Relaxed point defects in IAgCaSrO6 (P21)

Each is one defect in a periodic cell, named by the atoms that it adds and removes. Nearby atoms may have rearranged, and its site needn't be the most stable one. Unless it was free, the lattice is the bulk crystal's, which may come from another functional.

One O vacancy (Ag8Ca8I8O47Sr8, charge +2), loosely relaxed in r2SCAN:
79
Lattice="-11.3413 0 -0.1718 -5.5743 6.0198 7.9792 5.5743 6.0198 -7.9792" pbc="T T T"
Ag -4.348 6.159 -6.26
Ag 1.455 5.994 -5.965
O -0.492 7.437 -5.93
O -6.173 7.484 -5.577
O -7.682 3.296 -4.464
O -2.005 3.278 -4.346
Sr -7.002 5.671 -4.113
Sr -1.393 5.698 -4.114
Sr 1.34 8.74 -4.072
Sr -4.486 8.701 -3.926
O -3.824 6.242 -3.784
O 1.973 6.353 -3.726
O 0.451 4.48 -2.588
O -5.269 4.416 -2.459
O -0.2 7.046 -2.358
O -5.903 7.008 -2.301
Ag -7.204 2.998 -2.077
Ag -7.217 9.034 -2.079
Ag -1.431 3.058 -2.01
I -4.341 6.003 -1.975
I 1.336 6.02 -1.967
Ag -1.426 9.122 -1.903
O -8.45 4.983 -1.733
O -2.775 5 -1.613
O -9.083 1.525 -1.537
O -9.091 7.552 -1.51
O -3.415 7.592 -1.489
O -3.426 1.586 -1.373
O -10.673 5.622 -0.422
O -10.68 11.625 -0.419
Ca -7.223 0.176 -0.159
Ca -9.873 3.385 -0.165
O -4.911 5.676 -0.203
Ca -7.2 6.416 -0.206
Ca -1.55 0.367 -0.089
Ca -1.535 6.428 -0.119
Ca -9.787 9.396 -0.051
O -4.892 11.668 -0.145
Ca -3.908 3.478 0.009
Ca -4.15 9.375 0.033
O -6.411 8.646 0.108
O -0.708 2.598 0.209
O -0.647 8.626 0.209
O -8.528 1.898 1.244
O -8.057 4.573 1.266
O -2.171 4.585 1.344
O -7.976 10.543 1.305
O -2.26 10.543 1.307
O -8.578 7.968 1.482
O -2.835 7.964 1.527
O -2.863 2.046 1.615
Ag -9.877 6.068 1.741
I -12.62 3.021 1.783
I -7.089 3.01 1.848
I -12.653 9.021 1.753
I -7.019 8.981 1.855
O -5.474 4.011 1.983
Ag -4.174 5.989 2.013
O -11.029 3.992 2.094
O -11.131 10.094 2.101
O -5.479 10.01 2.175
O -6.128 7.425 2.428
O -11.701 7.505 2.377
O -13.181 3.371 3.548
O -7.58 3.183 3.599
Sr -12.538 5.752 3.892
Sr -4.297 8.689 3.943
Sr -9.965 8.781 3.897
Sr -7.081 5.75 3.979
O -3.598 6.31 4.255
O -9.5 6.364 4.262
O -5.184 4.495 5.34
O -10.862 4.494 5.527
O -5.777 7.049 5.66
O -11.548 7.058 5.871
I -4.253 5.999 6.007
I -9.94 6.05 6.071
O -14.083 4.945 6.258
O -8.353 5.051 6.316

One O vacancy (Ag8Ca8I8O47Sr8, charge +1, atomic moments summing to 0.9 μB), loosely relaxed in r2SCAN:
79
Lattice="-11.3413 0 -0.1718 -5.5743 6.0198 7.9792 5.5743 6.0198 -7.9792" pbc="T T T"
Ag -4.358 6.135 -6.24
Ag 1.482 5.984 -5.985
O -0.496 7.385 -5.888
O -6.187 7.494 -5.542
O -7.719 3.316 -4.48
O -1.968 3.304 -4.341
Sr -7.006 5.67 -4.107
Sr -1.384 5.734 -4.132
Sr 1.268 8.709 -4.086
Sr -4.387 8.693 -4.007
O -3.822 6.226 -3.779
O 1.982 6.351 -3.69
O 0.424 4.5 -2.597
O -5.284 4.41 -2.471
O -5.91 7.008 -2.308
O -0.197 7.062 -2.341
Ag -7.208 2.979 -2.089
Ag -7.207 9.031 -2.122
Ag -1.422 3.071 -1.974
I -4.358 5.998 -1.977
I 1.33 6.016 -1.945
Ag -1.419 9.132 -1.905
O -8.475 4.958 -1.706
O -2.798 4.988 -1.597
O -9.103 1.541 -1.505
O -9.086 7.535 -1.468
O -3.418 7.581 -1.489
O -3.445 1.578 -1.383
O -10.697 5.616 -0.411
O -10.701 11.625 -0.416
O -4.935 5.675 -0.213
Ca -7.223 6.407 -0.175
O -4.906 11.639 -0.193
Ca -7.227 0.226 -0.125
Ca -1.563 0.377 -0.11
Ca -9.844 3.398 -0.088
Ca -1.549 6.422 -0.12
Ca -9.776 9.41 -0.058
Ca -3.942 3.479 0.032
Ca -4.162 9.363 0.023
O -6.432 8.655 0.095
O -0.68 2.583 0.227
O -0.634 8.614 0.214
O -8.591 1.917 1.324
O -2.186 4.563 1.319
O -8.04 4.658 1.322
O -2.249 10.538 1.274
O -7.947 10.575 1.315
O -8.586 8.02 1.506
O -2.834 7.966 1.512
O -2.854 2.009 1.578
I -7.024 3.008 1.738
I -12.637 3.01 1.788
Ag -9.889 6.083 1.772
I -12.657 9.021 1.752
I -7.01 9.003 1.853
O -5.387 4.003 2.035
Ag -4.162 6.013 2.015
O -11.072 4.005 2.125
O -11.138 10.09 2.113
O -5.445 10.002 2.152
O -6.134 7.433 2.411
O -11.72 7.513 2.4
O -7.497 3.176 3.528
O -13.26 3.368 3.531
Sr -12.544 5.726 3.876
Sr -7.054 5.697 3.917
Sr -9.937 8.786 3.893
Sr -4.323 8.692 3.96
O -9.468 6.372 4.239
O -3.58 6.334 4.289
O -5.157 4.491 5.352
O -10.833 4.472 5.458
O -5.785 7.041 5.647
O -11.552 7.033 5.832
I -9.94 6.035 6.036
I -4.253 6.008 6.024
O -14.078 4.964 6.297
O -8.346 5.045 6.294

One Ag vacancy (Ag7Ca8I8O48Sr8, charge -1), relaxed in r2SCAN:
79
Lattice="-11.3413 0 -0.1718 -5.5743 6.0198 7.9792 5.5743 6.0198 -7.9792" pbc="T T T"
Ag -4.266 6.064 -6.137
Ag 1.402 6.051 -6.07
O -0.551 7.442 -5.593
O -6.213 7.487 -5.601
O -7.706 3.313 -4.46
O -2.028 3.324 -4.386
Sr -7.05 5.692 -4.155
Sr -1.384 5.705 -4.059
Sr -4.354 8.707 -4.055
Sr 1.169 8.682 -3.945
O -3.775 6.305 -3.775
O 1.911 6.306 -3.692
O -5.249 4.446 -2.606
O 0.447 4.436 -2.503
O -5.93 7.001 -2.35
O -0.219 7.005 -2.272
Ag -7.169 3.046 -2.093
Ag -7.167 9.069 -2.079
Ag -1.491 3.05 -1.986
I -4.369 6.003 -2
I 1.319 6.005 -1.921
O -8.464 5.006 -1.705
O -2.808 5.004 -1.622
O -9.08 1.584 -1.52
O -9.103 7.569 -1.515
O -3.434 1.576 -1.43
O -3.477 7.553 -1.435
O -10.656 5.635 -0.357
O -5.006 5.606 -0.274
O -10.594 11.691 -0.338
O -4.966 11.658 -0.273
Ca -7.187 0.389 -0.17
Ca -7.222 6.406 -0.182
Ca -1.543 6.511 -0.208
Ca -1.51 0.359 -0.109
Ca -9.815 3.395 -0.076
Ca -9.849 9.42 -0.117
Ca -4.058 9.42 -0.056
Ca -4.118 3.395 0.024
O -6.347 2.626 0.079
O -6.329 8.629 0.107
O -0.687 2.612 0.207
O -0.707 8.679 0.206
O -7.91 4.55 1.206
O -7.893 10.58 1.234
O -2.23 4.571 1.321
O -8.549 1.989 1.399
O -8.561 8.031 1.416
O -2.235 10.604 1.358
O -2.88 1.985 1.52
O -2.882 8.024 1.526
I -12.687 3.007 1.761
I -7.002 2.997 1.809
Ag -9.85 6.062 1.821
I -12.666 9.03 1.751
I -6.997 9.016 1.827
Ag -4.186 6.064 1.901
O -11.129 4.012 2.136
O -11.121 10.051 2.123
O -5.441 3.997 2.173
O -5.443 10.021 2.189
O -11.774 7.488 2.375
O -6.152 7.444 2.454
O -13.328 3.315 3.516
O -7.582 3.277 3.557
Sr -12.602 5.683 3.834
Sr -9.966 8.698 3.888
Sr -6.935 5.605 4.023
Sr -4.314 8.694 3.961
O -9.311 6.317 4.2
O -3.631 6.337 4.291
O -10.798 4.463 5.383
O -5.078 4.475 5.516
O -11.458 7.023 5.621
O -5.777 7.027 5.723
I -15.551 6.028 5.893
I -9.899 6.019 5.976
O -13.978 5.049 6.271
O -8.361 5.023 6.351

One Sr vacancy (Ag8Ca8I8O48Sr7, charge -2), loosely relaxed in r2SCAN:
79
Lattice="-11.3413 0 -0.1718 -5.5743 6.0198 7.9792 5.5743 6.0198 -7.9792" pbc="T T T"
Ag -4.26 6.054 -6.084
Ag 1.386 6.082 -6.103
O -0.569 7.447 -5.608
O -6.202 7.502 -5.601
O -7.766 3.265 -4.445
O -2.018 3.335 -4.356
Sr -7.056 5.672 -4.161
Sr -1.324 5.693 -4.064
Sr -4.315 8.778 -4.108
Sr 1.196 8.751 -4.032
O -3.698 6.371 -3.8
O 1.912 6.375 -3.692
O -5.168 4.463 -2.659
O 0.478 4.461 -2.509
O -5.872 7.017 -2.391
O -0.212 7.039 -2.246
O 0.663 10.283 -2.229
Ag -7.153 3.046 -2.118
I -9.99 6.033 -2.087
Ag -7.23 9.065 -2.125
Ag -1.468 9.307 -2.133
Ag -1.492 2.95 -2.044
I -4.305 6.028 -2.037
O -8.417 5.044 -1.747
O -2.743 5.026 -1.66
O -9.13 1.596 -1.566
O -9.074 7.58 -1.486
O -2.905 10.946 -1.452
O -3.437 1.517 -1.423
O -3.413 7.593 -1.449
O -4.945 5.639 -0.313
O -10.604 5.652 -0.346
O -10.578 11.709 -0.267
O -5.056 11.663 -0.255
Ca -1.52 0.354 -0.165
Ca -7.173 6.432 -0.167
Ca -7.222 0.421 -0.137
Ca -9.784 3.393 -0.115
Ca -1.529 6.437 -0.111
Ca -9.85 9.433 -0.118
O -6.375 2.609 0.04
Ca -4.134 3.38 -0.022
Ca -4.166 9.422 0.019
O -6.417 8.696 0.075
O -0.661 2.613 0.174
O -0.755 8.687 0.184
O -7.881 4.545 1.096
O -2.242 4.549 1.278
O -7.911 10.616 1.296
O -8.567 2.039 1.428
O -2.261 10.596 1.389
O -2.851 1.965 1.474
O -2.919 7.994 1.537
O -8.611 8.076 1.454
I -6.983 3.035 1.786
I -7.019 9.031 1.838
I -1.333 3.006 1.896
Ag -9.633 5.961 1.93
I -1.371 9.01 1.936
O -5.344 3.918 2.021
Ag -4.367 6.009 2.009
O -11.137 4.038 2.103
O -11.166 10.017 2.153
O -5.451 10.04 2.2
O -11.803 7.452 2.316
O -6.153 7.484 2.371
O -13.329 3.33 3.471
O -7.52 3.364 3.531
Sr -12.6 5.687 3.846
Sr -9.933 8.62 3.858
Sr -4.406 8.575 3.986
O -9.391 6.233 4.238
O -3.656 6.207 4.313
O -10.861 4.409 5.419
O -11.491 7.015 5.638
O -5.809 6.879 5.752
I -15.565 5.979 5.927
I -9.948 5.974 5.99
O -13.935 5.097 6.332

One Ca vacancy (Ag8Ca7I8O48Sr8, charge -2), loosely relaxed in r2SCAN:
79
Lattice="-11.3413 0 -0.1718 -5.5743 6.0198 7.9792 5.5743 6.0198 -7.9792" pbc="T T T"
Ag -4.235 6.033 -6.179
Ag 1.394 5.995 -6.013
O -6.13 7.455 -5.666
O -0.562 7.434 -5.59
O -2.039 3.335 -4.379
O -7.688 3.362 -4.419
Sr -6.993 5.693 -4.173
Sr -4.407 8.69 -4.074
Sr -1.42 5.727 -3.975
Sr 1.286 8.688 -4.023
O -3.842 6.295 -3.823
O 2.028 6.33 -3.706
O -5.296 4.454 -2.577
O 0.448 4.504 -2.581
O -0.075 7.123 -2.453
O -5.987 6.972 -2.336
Ag -7.187 3.036 -2.083
I -9.976 6.039 -2.12
I -4.382 6.018 -2.014
Ag -7.141 9.061 -2.041
Ag -1.449 3.135 -1.947
Ag -1.535 8.799 -1.851
O -8.421 5.007 -1.759
O -2.854 4.997 -1.709
O -3.605 7.687 -1.582
O -9.131 1.567 -1.527
O -9.047 7.593 -1.5
O -3.432 1.543 -1.436
O -10.571 5.636 -0.418
O -10.644 11.654 -0.364
O -4.981 5.65 -0.263
O -4.97 11.631 -0.287
Ca -7.192 0.388 -0.19
Ca -7.229 6.389 -0.211
Ca -1.545 0.369 -0.106
Ca -9.834 3.434 -0.069
Ca -9.815 9.395 -0.074
Ca -4.081 3.43 0.029
Ca -4.102 9.397 0.012
O -6.331 2.627 0.087
O -6.33 8.619 0.127
O -0.704 2.614 0.184
O -0.671 8.717 0.261
O -7.914 4.553 1.248
O -7.903 10.562 1.205
O -8.548 1.993 1.388
O -8.542 8.005 1.447
O -2.189 10.656 1.379
O -2.841 1.871 1.536
O -2.356 4.43 1.454
Ag -10.031 6.168 1.717
O -2.958 8.172 1.651
I -12.671 2.956 1.764
I -6.998 2.992 1.814
Ag -3.987 6.137 1.77
I -12.666 9.049 1.784
I -6.996 9.016 1.845
O -11.138 4.016 2.092
O -5.45 4.004 2.18
O -11.092 10.047 2.165
O -5.464 10.047 2.2
O -11.798 7.528 2.473
O -6.106 7.476 2.469
O -13.204 3.197 3.573
O -7.595 3.263 3.586
Sr -12.627 5.648 3.793
Sr -6.93 5.641 3.912
Sr -9.981 8.716 3.948
Sr -4.278 8.708 3.958
O -9.319 6.307 4.187
O -3.668 6.3 4.277
O -10.827 4.465 5.347
O -5.136 4.441 5.479
O -11.475 7.004 5.619
O -5.82 7.007 5.702
I -9.913 5.999 5.956
I -4.256 6.007 6.05
O -14.027 5.025 6.268
O -8.37 4.972 6.339

One I vacancy (Ag8Ca8I7O48Sr8, charge -7), loosely relaxed in r2SCAN:
79
Lattice="-11.3413 0 -0.1718 -5.5743 6.0198 7.9792 5.5743 6.0198 -7.9792" pbc="T T T"
Ag -4.49 6.198 -6.413
Ag 1.556 5.905 -5.866
O -0.528 7.344 -5.494
O -6.479 7.397 -5.54
O -7.959 3.527 -4.639
O -1.727 3.402 -4.379
O -4.15 5.886 -4.306
Sr -6.743 5.621 -3.873
Sr -1.836 5.812 -3.948
Sr 1.224 8.561 -3.937
Sr -4.175 3.373 -3.698
Sr -4.467 8.247 -3.698
O 2.101 6.332 -3.555
O 0.716 4.375 -2.472
O -0.266 6.874 -2.413
O -6.24 7.366 -2.402
Ag -7.386 2.884 -2.095
O -5.73 4.272 -2.087
Ag -7.408 9.103 -2.069
O -2.74 4.651 -1.981
I -10.03 6.041 -2.015
Ag -1.258 9.208 -1.878
Ag -1.214 3.196 -1.707
O -3.1 8.04 -1.693
O -3.545 1.688 -1.611
O -9.457 7.755 -1.477
O -9.126 1.52 -1.406
O -8.479 5.203 -1.412
Ca -6.382 6.106 -0.594
Ca -2.241 6.363 -0.479
O -10.806 11.616 -0.46
Ca -4.119 3.697 -0.357
O -10.836 5.609 -0.359
O -4.731 11.678 -0.265
Ca -4.145 9.29 -0.186
Ca -7.04 0.367 -0.07
Ca -1.69 0.426 -0.141
Ca -9.706 3.548 0.078
O -6.413 8.499 0.106
Ca -9.793 9.448 0.125
O -6.175 2.597 0.226
O -4.368 5.823 0.203
O -0.421 2.402 0.278
O -0.548 8.475 0.319
O -2.206 10.515 1.022
O -1.996 4.489 1.09
O -7.756 10.572 1.206
O -8.432 1.909 1.27
O -2.876 2.01 1.271
O -7.833 4.503 1.299
O -2.907 8.021 1.451
Ag -10.097 6.42 1.612
O -8.616 8.171 1.649
I -6.928 8.985 1.822
I -6.962 2.919 1.878
I -1.336 2.947 1.863
I -1.393 9.012 1.9
O -5.279 9.903 1.99
O -11.086 3.848 2.22
O -11.21 10.015 2.15
Ag -3.994 5.857 2.299
O -5.525 3.961 2.443
O -6.146 7.408 2.478
O -11.969 7.548 2.607
O -13.505 3.433 3.306
O -7.732 3.128 3.575
Sr -12.358 5.551 3.786
Sr -7.154 5.62 3.786
Sr -4.409 8.67 3.903
O -9.579 6.454 4.078
O -3.38 6.369 4.389
O -5.083 4.513 5.311
O -10.679 4.425 5.436
O -5.713 7.047 5.54
O -11.637 6.834 5.78
I -9.92 6.081 5.906
I -4.227 6.023 6.045
O -8.226 5.277 6.083
O -14.095 4.979 6.434

One I vacancy (Ag8Ca8I7O48Sr8, charge -5, atomic moments summing to 1.8 μB), loosely relaxed in r2SCAN:
79
Lattice="-11.3413 0 -0.1718 -5.5743 6.0198 7.9792 5.5743 6.0198 -7.9792" pbc="T T T"
Ag -4.42 6.144 -6.356
Ag 1.477 5.929 -5.867
O -6.505 7.307 -5.76
O -0.547 7.384 -5.549
O -7.82 3.452 -4.523
O -1.797 3.319 -4.349
O -4.107 5.876 -4.27
Sr -1.754 5.75 -3.994
Sr 1.24 8.596 -3.993
Sr -6.772 5.668 -3.917
Sr -4.252 3.241 -3.806
Sr -4.427 8.276 -3.669
O 2.059 6.318 -3.617
O 0.596 4.393 -2.544
O -0.27 6.916 -2.431
O -6.236 7.369 -2.416
O -5.687 4.299 -2.092
Ag -7.385 9.108 -2.054
Ag -7.316 2.931 -2.048
Ag -1.282 3.003 -1.971
O -2.657 4.594 -1.923
I 1.292 6.021 -1.893
Ag -1.303 9.21 -1.906
O -3.555 1.727 -1.592
O -3.085 8.043 -1.635
O -9.097 1.546 -1.47
O -8.494 5.112 -1.521
O -9.395 7.703 -1.516
O -8.525 10.985 -1.535
Ca -6.441 6.15 -0.583
O -10.832 5.602 -0.4
Ca -2.134 6.378 -0.436
O -10.778 11.687 -0.437
Ca -4.151 3.675 -0.331
O -4.742 11.713 -0.225
Ca -7.055 0.364 -0.066
Ca -4.138 9.306 -0.113
Ca -1.679 0.415 0.032
Ca -9.771 3.505 0.045
O -6.423 8.544 0.101
Ca -9.805 9.418 0.055
O -0.597 2.567 0.176
O -6.282 2.653 0.17
O -4.353 5.858 0.15
O -0.596 8.5 0.299
O -2.266 10.48 1.143
O -8.485 1.911 1.308
O -2.967 2.133 1.331
O -7.914 4.521 1.304
O -2.013 4.628 1.305
O -7.778 10.588 1.28
Ag -9.991 6.314 1.591
O -2.869 7.964 1.577
O -8.629 8.154 1.617
I -12.687 8.999 1.769
I -6.952 8.965 1.832
I -7.008 2.955 1.869
I -1.359 2.978 1.874
O -5.32 9.899 2.047
O -11.187 10.081 2.103
O -11.053 3.779 2.198
Ag -4.043 5.864 2.226
O -5.539 4.008 2.372
O -6.133 7.386 2.442
O -11.782 7.587 2.603
O -13.381 3.33 3.418
O -7.703 3.158 3.602
Sr -12.334 5.57 3.759
Sr -7.146 5.644 3.829
Sr -4.317 8.657 3.887
O -9.548 6.452 4.121
O -3.405 6.293 4.346
O -5.114 4.506 5.36
O -10.662 4.443 5.476
O -5.688 7.068 5.511
O -11.623 6.865 5.783
I -9.904 6.096 5.946
I -4.216 6.02 6.036
O -8.206 5.311 6.172

One I vacancy (Ag8Ca8I7O48Sr8, charge -3, atomic moments summing to 3.7 μB), loosely relaxed in r2SCAN:
79
Lattice="-11.3413 0 -0.1718 -5.5743 6.0198 7.9792 5.5743 6.0198 -7.9792" pbc="T T T"
Ag -4.417 6.106 -6.337
Ag 1.452 5.921 -5.861
O -6.43 7.339 -5.733
O -0.555 7.403 -5.556
O -7.779 3.435 -4.515
O -1.796 3.29 -4.338
O -4.137 5.917 -4.284
Sr -1.736 5.743 -3.973
Sr 1.248 8.627 -4.031
Sr -4.273 3.116 -3.857
Sr -6.774 5.677 -3.914
Sr -4.415 8.369 -3.761
O 2.075 6.342 -3.632
O 0.556 4.438 -2.589
O -0.247 6.969 -2.428
O -6.126 7.383 -2.369
O -5.644 4.277 -2.105
Ag -7.358 9.048 -2.086
Ag -7.306 2.954 -2.049
Ag -1.28 3.016 -1.978
O -2.663 4.59 -1.876
I 1.309 6.03 -1.915
Ag -1.334 9.194 -1.915
O -3.06 8.024 -1.669
O -8.48 5.087 -1.564
O -8.521 10.955 -1.578
O -9.069 1.529 -1.485
O -3.49 1.669 -1.548
O -9.324 7.688 -1.517
Ca -6.491 6.14 -0.532
O -10.818 5.616 -0.424
Ca -2.057 6.358 -0.406
O -10.755 11.696 -0.42
Ca -4.159 3.609 -0.313
O -4.762 11.696 -0.21
Ca -7.069 0.355 -0.076
Ca -4.167 9.306 -0.117
Ca -1.683 0.424 0.019
Ca -9.792 3.49 0.038
Ca -9.803 9.395 0.031
O -4.345 5.843 0.118
O -6.48 8.564 0.073
O -0.649 2.608 0.191
O -6.353 2.658 0.153
O -0.632 8.528 0.25
O -2.282 10.483 1.16
O -7.952 4.517 1.319
O -7.822 10.602 1.31
O -8.539 1.905 1.386
O -2.962 2.133 1.423
O -2.066 4.651 1.392
Ag -9.943 6.259 1.598
O -2.868 7.955 1.573
O -8.645 8.144 1.641
I -6.974 8.972 1.827
I -7.029 2.96 1.875
I -1.351 2.996 1.915
I -1.345 9.013 1.923
O -5.341 9.895 2.027
O -11.169 10.096 2.076
O -11.053 3.834 2.189
Ag -4.079 5.9 2.164
O -5.539 4.031 2.312
O -6.121 7.377 2.385
O -11.74 7.604 2.543
O -13.32 3.316 3.497
O -7.655 3.187 3.638
Sr -12.361 5.623 3.765
Sr -7.138 5.677 3.848
Sr -4.311 8.675 3.885
O -9.539 6.438 4.148
O -3.458 6.275 4.315
O -5.15 4.496 5.387
O -10.714 4.437 5.486
O -5.691 7.076 5.533
O -11.587 6.91 5.787
I -4.218 6.011 6.035
I -9.904 6.067 5.967
O -8.226 5.226 6.189

One I vacancy (Ag8Ca8I7O48Sr8, charge -1, atomic moments summing to 1.8 μB), loosely relaxed in r2SCAN:
79
Lattice="-11.3413 0 -0.1718 -5.5743 6.0198 7.9792 5.5743 6.0198 -7.9792" pbc="T T T"
Ag -4.409 6.081 -6.315
Ag 1.431 5.936 -5.872
O -6.396 7.351 -5.74
O -0.571 7.418 -5.573
O -7.734 3.408 -4.485
O -1.784 3.242 -4.331
O -4.135 5.916 -4.282
Sr 1.242 8.648 -4.05
Sr -1.686 5.728 -3.982
Sr -4.289 3.051 -3.896
Sr -6.824 5.689 -3.942
Sr -4.399 8.407 -3.81
O 2.054 6.343 -3.648
O 0.491 4.469 -2.625
O -0.244 7.011 -2.423
O -6.129 7.386 -2.346
O -5.688 4.272 -2.098
Ag -7.323 9.018 -2.092
Ag -7.285 2.95 -2.033
Ag -1.276 2.998 -1.984
I 1.299 6.034 -1.93
Ag -1.345 9.207 -1.905
O -2.615 4.55 -1.829
O -3.014 8.023 -1.663
O -8.5 5.041 -1.605
O -9.037 1.519 -1.509
O -3.458 1.656 -1.52
O -9.271 7.659 -1.516
Ca -6.56 6.139 -0.455
O -10.818 5.615 -0.438
Ca -1.977 6.352 -0.362
O -10.716 11.709 -0.419
Ca -4.165 3.575 -0.255
O -4.755 11.693 -0.207
Ca -7.068 0.331 -0.078
Ca -4.171 9.319 -0.088
Ca -1.668 0.423 0.03
Ca -9.819 3.477 0.039
O -6.517 8.599 0.026
Ca -9.797 9.377 0.018
O -6.392 2.643 0.126
O -4.337 5.874 0.096
O -0.716 2.656 0.195
O -0.651 8.556 0.223
O -2.278 10.495 1.204
O -7.971 4.516 1.299
O -7.86 10.596 1.337
O -8.573 1.911 1.416
O -2.974 2.137 1.499
O -2.12 4.668 1.481
Ag -9.93 6.228 1.597
O -2.861 7.957 1.58
O -8.637 8.113 1.64
I -12.702 3.003 1.783
I -12.676 9.016 1.754
I -6.986 8.97 1.81
I -7.048 2.967 1.864
O -5.366 9.905 2.011
Ag -4.095 5.924 2.122
O -11.149 10.101 2.063
O -11.067 3.859 2.185
O -5.536 4.033 2.246
O -6.095 7.364 2.303
O -11.713 7.598 2.5
O -7.637 3.223 3.641
O -13.278 3.292 3.575
Sr -12.377 5.649 3.781
Sr -7.129 5.71 3.84
Sr -4.297 8.695 3.873
O -9.525 6.436 4.162
O -3.494 6.27 4.28
O -5.173 4.505 5.392
O -10.714 4.436 5.491
O -5.687 7.091 5.547
O -11.566 6.938 5.793
I -4.21 6.007 6.019
I -9.895 6.064 5.975
O -8.22 5.204 6.201
O -14.078 4.914 6.355

One I vacancy (Ag8Ca8I7O48Sr8, charge -6, atomic moments summing to 0.9 μB), relaxed in r2SCAN:
79
Lattice="-11.3413 0 -0.1718 -5.5743 6.0198 7.9792 5.5743 6.0198 -7.9792" pbc="T T T"
Ag -4.458 6.154 -6.364
Ag 1.539 5.915 -5.874
O -6.428 7.383 -5.606
O -0.518 7.358 -5.506
O -7.914 3.529 -4.613
O -1.765 3.342 -4.352
O -4.11 5.879 -4.275
Sr -1.774 5.769 -3.978
Sr 1.234 8.581 -3.951
Sr -6.761 5.651 -3.867
Sr -4.234 3.307 -3.732
Sr -4.437 8.264 -3.679
O 2.069 6.325 -3.573
O 0.638 4.386 -2.505
O -0.283 6.897 -2.411
O -6.23 7.382 -2.41
Ag -7.377 2.898 -2.087
O -5.72 4.284 -2.094
Ag -7.398 9.111 -2.072
O -2.705 4.64 -1.961
Ag -1.264 3.088 -1.866
I 1.285 6.032 -1.857
Ag -1.276 9.216 -1.883
O -3.098 8.053 -1.657
O -3.535 1.7 -1.592
O -9.447 7.733 -1.489
O -9.113 1.54 -1.417
O -8.507 5.169 -1.447
Ca -6.411 6.116 -0.613
Ca -2.177 6.381 -0.47
O -10.861 5.605 -0.371
O -10.788 11.636 -0.437
Ca -4.148 3.695 -0.348
O -4.731 11.678 -0.258
Ca -7.042 0.359 -0.074
Ca -1.679 0.415 -0.093
Ca -4.152 9.283 -0.147
Ca -9.727 3.53 0.069
O -6.435 8.521 0.107
Ca -9.79 9.424 0.09
O -0.493 2.468 0.226
O -6.224 2.603 0.21
O -4.358 5.859 0.16
O -0.562 8.479 0.317
O -2.231 10.496 1.045
O -2.054 4.513 1.138
O -8.458 1.892 1.319
O -2.89 2.013 1.308
O -7.867 4.498 1.313
O -7.788 10.582 1.263
O -2.883 7.993 1.505
Ag -10.063 6.371 1.607
O -8.628 8.151 1.644
I -6.948 8.972 1.832
I -6.973 2.925 1.879
I -1.339 2.958 1.859
I -1.372 9.019 1.915
O -5.312 9.912 2.022
O -11.199 10.067 2.124
O -11.084 3.859 2.195
Ag -4.015 5.869 2.248
O -5.513 3.978 2.399
O -6.125 7.399 2.457
O -11.882 7.594 2.627
O -13.453 3.4 3.34
O -7.688 3.135 3.601
Sr -12.353 5.572 3.783
Sr -7.148 5.632 3.799
Sr -4.364 8.67 3.897
O -9.554 6.469 4.094
O -3.398 6.345 4.361
O -5.095 4.512 5.334
O -10.666 4.434 5.43
O -5.71 7.058 5.539
O -11.616 6.849 5.781
I -15.56 6.024 5.876
I -9.907 6.083 5.914
O -8.212 5.291 6.105
O -14.081 4.971 6.438

One I vacancy (Ag8Ca8I7O48Sr8, charge -4, atomic moments summing to 2.8 μB), loosely relaxed in r2SCAN:
79
Lattice="-11.3413 0 -0.1718 -5.5743 6.0198 7.9792 5.5743 6.0198 -7.9792" pbc="T T T"
Ag -4.411 6.129 -6.338
Ag 1.461 5.93 -5.867
O -6.479 7.309 -5.765
O -0.558 7.385 -5.559
O -7.788 3.439 -4.507
O -1.806 3.324 -4.344
O -4.154 5.898 -4.256
Sr -1.768 5.762 -3.975
Sr 1.242 8.609 -4.016
Sr -6.773 5.672 -3.926
Sr -4.269 3.164 -3.835
Sr -4.418 8.329 -3.711
O 2.066 6.328 -3.627
O 0.583 4.41 -2.562
O -0.257 6.937 -2.43
O -6.191 7.385 -2.404
O -5.655 4.286 -2.111
Ag -7.377 9.072 -2.072
Ag -7.31 2.953 -2.039
Ag -1.277 3.002 -1.986
O -2.649 4.58 -1.885
I 1.306 6.025 -1.905
Ag -1.321 9.196 -1.908
O -3.521 1.703 -1.58
O -3.081 8.029 -1.639
O -8.52 10.963 -1.554
O -9.078 1.536 -1.476
O -8.478 5.102 -1.545
O -9.359 7.701 -1.523
Ca -6.436 6.149 -0.559
O -10.817 5.61 -0.412
Ca -2.106 6.372 -0.401
O -10.766 11.694 -0.429
Ca -4.147 3.652 -0.309
O -4.747 11.708 -0.219
Ca -7.061 0.361 -0.077
Ca -4.151 9.303 -0.102
Ca -1.679 0.416 0.034
Ca -9.786 3.496 0.039
Ca -9.811 9.413 0.04
O -4.337 5.861 0.137
O -6.458 8.563 0.083
O -0.627 2.588 0.175
O -6.311 2.656 0.154
O -0.618 8.52 0.273
O -2.276 10.485 1.162
O -8.511 1.904 1.327
O -7.932 4.513 1.306
O -7.805 10.606 1.296
O -2.971 2.138 1.378
O -2.029 4.636 1.358
Ag -9.966 6.297 1.587
O -2.865 7.962 1.587
O -8.648 8.165 1.631
I -12.685 9.005 1.764
I -6.972 8.978 1.828
I -7.025 2.949 1.865
I -1.353 2.982 1.893
O -5.335 9.9 2.036
O -11.18 10.093 2.085
O -11.046 3.788 2.197
Ag -4.062 5.871 2.217
O -5.547 4.006 2.339
O -6.146 7.394 2.417
O -11.75 7.597 2.573
O -13.342 3.31 3.465
O -7.687 3.164 3.612
Sr -12.343 5.597 3.753
Sr -7.14 5.654 3.833
Sr -4.307 8.662 3.876
O -9.541 6.436 4.13
O -3.421 6.283 4.338
O -5.132 4.501 5.374
O -10.694 4.439 5.485
O -5.683 7.071 5.514
O -11.603 6.891 5.78
I -15.553 6.013 5.865
I -9.903 6.083 5.954
O -8.214 5.268 6.177
